Relaxed structures from a DFT study of atomic H adsorbed on bare monoclinic ZrO2(001)

They can include metastable forms and reference structures, such as a clean host or a free molecule. Learned potentials proposed many of the starting structures, and made any amorphous part.

A slab (HO64Zr32, net moment 1 μB), relaxed in r2SCAN+rVV10 with the first 24 atoms held:
97
Lattice="10.2553 0 0 0 10.4642 0 0 0 27" pbc="T T F"
O 4.068 3.734 5
O 9.196 3.734 5
O 4.068 8.966 5
O 9.196 8.966 5
O 1.314 1.067 5.239
O 6.441 1.067 5.239
O 1.314 6.299 5.239
O 6.441 6.299 5.239
Zr 2.827 5.001 5.897
Zr 7.954 5.001 5.897
Zr 2.827 10.233 5.897
Zr 7.954 10.233 5.897
Zr 0.121 2.426 6.085
Zr 5.249 2.426 6.085
Zr 0.121 7.658 6.085
Zr 5.249 7.658 6.085
O 1.55 3.726 6.686
O 6.678 3.726 6.686
O 1.55 8.959 6.686
O 6.678 8.959 6.686
O 3.697 1.302 6.989
O 8.825 1.302 6.989
O 3.697 6.534 6.989
O 8.825 6.534 6.989
O 3.958 3.991 7.591
O 9.082 3.988 7.614
O 3.953 9.218 7.612
O 9.08 9.228 7.614
O 0.928 1.582 7.974
O 6.06 1.58 7.967
O 0.927 6.816 7.977
O 6.056 6.819 7.972
Zr 2.5 2.833 8.489
Zr 7.625 2.831 8.505
Zr 2.489 8.074 8.509
Zr 7.618 8.072 8.503
Zr 4.822 0.225 8.811
Zr 9.931 0.242 8.819
Zr 4.805 5.466 8.802
Zr 9.937 5.464 8.817
O 1.226 4.17 9.337
O 6.376 4.201 9.318
O 1.23 9.425 9.342
O 6.36 9.404 9.35
O 3.273 1.318 9.732
O 8.395 1.325 9.734
O 3.261 6.553 9.733
O 8.393 6.563 9.739
O 3.629 3.889 10.179
O 3.607 9.115 10.249
O 8.742 9.133 10.245
O 8.759 3.899 10.258
O 5.662 1.037 10.628
O 0.525 1.054 10.673
O 0.513 6.27 10.659
O 5.636 6.267 10.66
Zr 2.092 4.985 11.142
Zr 7.202 4.988 11.147
Zr 2.077 10.223 11.164
Zr 7.213 10.24 11.179
Zr 4.402 2.401 11.442
Zr 9.566 2.425 11.528
Zr 4.377 7.607 11.505
Zr 9.514 7.634 11.475
O 6.004 3.601 11.954
O 0.815 8.886 12
O 5.905 8.925 12.032
O 0.862 3.682 12.067
O 2.897 1.282 12.374
O 8.078 1.264 12.372
O 2.889 6.457 12.378
O 8.005 6.498 12.377
O 3.307 3.898 12.826
O 8.323 3.948 13.004
O 3.175 9.154 12.97
O 8.293 9.183 12.968
O 5.339 1.49 13.257
O 0.13 6.779 13.323
O 5.266 6.777 13.348
O 0.182 1.597 13.396
Zr 1.875 2.711 13.847
Zr 6.763 2.793 13.873
Zr 1.603 8.05 13.898
Zr 6.714 8.065 13.884
Zr 4.124 0.162 14.057
Zr 9.174 0.261 14.093
Zr 3.969 5.4 14.099
Zr 9.038 5.558 14.061
O 5.585 4.17 14.682
O 0.416 9.408 14.74
O 0.372 4.252 14.845
O 5.571 9.405 14.803
O 2.884 1.382 14.99
O 7.894 1.484 14.994
O 2.697 6.707 14.982
O 7.868 6.783 15.013
H 0.959 4.707 15.469

A slab (HO64Zr32, net moment 1 μB), relaxed in r2SCAN+rVV10 with the first 24 atoms held:
97
Lattice="10.2553 0 0 0 10.4642 0 0 0 27" pbc="T T F"
O 4.068 3.734 5
O 9.196 3.734 5
O 4.068 8.966 5
O 9.196 8.966 5
O 1.314 1.067 5.239
O 6.441 1.067 5.239
O 1.314 6.299 5.239
O 6.441 6.299 5.239
Zr 2.827 5.001 5.897
Zr 7.954 5.001 5.897
Zr 2.827 10.233 5.897
Zr 7.954 10.233 5.897
Zr 0.121 2.426 6.085
Zr 5.249 2.426 6.085
Zr 0.121 7.658 6.085
Zr 5.249 7.658 6.085
O 1.55 3.726 6.686
O 6.678 3.726 6.686
O 1.55 8.959 6.686
O 6.678 8.959 6.686
O 3.697 1.302 6.989
O 8.825 1.302 6.989
O 3.697 6.534 6.989
O 8.825 6.534 6.989
O 3.954 3.986 7.612
O 9.081 3.993 7.61
O 3.954 9.225 7.605
O 9.081 9.222 7.61
O 0.931 1.579 7.971
O 6.052 1.585 7.98
O 0.93 6.815 7.968
O 6.064 6.81 7.962
Zr 2.493 2.835 8.508
Zr 7.617 2.84 8.501
Zr 2.491 8.072 8.498
Zr 7.625 8.066 8.504
Zr 4.806 0.232 8.818
Zr 9.937 0.234 8.812
Zr 4.821 5.462 8.804
Zr 9.937 5.471 8.81
O 1.232 4.186 9.333
O 6.362 4.18 9.344
O 1.219 9.406 9.345
O 6.363 9.417 9.333
O 3.254 1.313 9.745
O 8.391 1.33 9.734
O 3.273 6.548 9.72
O 8.406 6.56 9.732
O 8.738 3.898 10.24
O 3.614 9.122 10.212
O 8.754 9.13 10.24
O 3.615 3.873 10.251
O 0.518 1.057 10.647
O 0.541 6.295 10.648
O 5.67 6.282 10.627
O 5.628 1.025 10.68
Zr 2.096 5.002 11.146
Zr 7.204 4.997 11.169
Zr 2.094 10.249 11.152
Zr 7.203 10.213 11.164
Zr 4.384 2.376 11.533
Zr 9.486 2.385 11.471
Zr 4.394 7.621 11.457
Zr 9.57 7.658 11.493
O 0.794 3.681 12.008
O 5.935 3.669 12.022
O 5.946 8.888 12.009
O 0.84 8.941 12.058
O 2.963 6.443 12.34
O 2.892 1.23 12.415
O 8.023 1.242 12.365
O 8.069 6.506 12.366
O 3.25 9.092 12.891
O 3.172 3.926 12.974
O 8.306 3.948 12.967
O 8.33 9.157 12.951
O 0.152 1.546 13.307
O 5.344 6.734 13.282
O 0.216 6.804 13.34
O 5.272 1.579 13.388
Zr 1.587 2.86 13.811
Zr 6.864 7.934 13.838
Zr 6.705 2.868 13.931
Zr 1.64 8.174 13.972
Zr 9.108 0.271 14.085
Zr 4.021 5.495 14.07
Zr 9.228 5.46 14.055
Zr 4.194 10.443 14.05
O 0.466 4.162 14.746
O 5.723 9.343 14.719
O 5.518 4.224 14.776
O 0.326 9.474 14.781
O 2.838 1.534 15.044
O 7.896 1.556 14.997
O 2.777 6.742 14.964
O 7.974 6.665 14.99
H 2.546 1.274 15.924
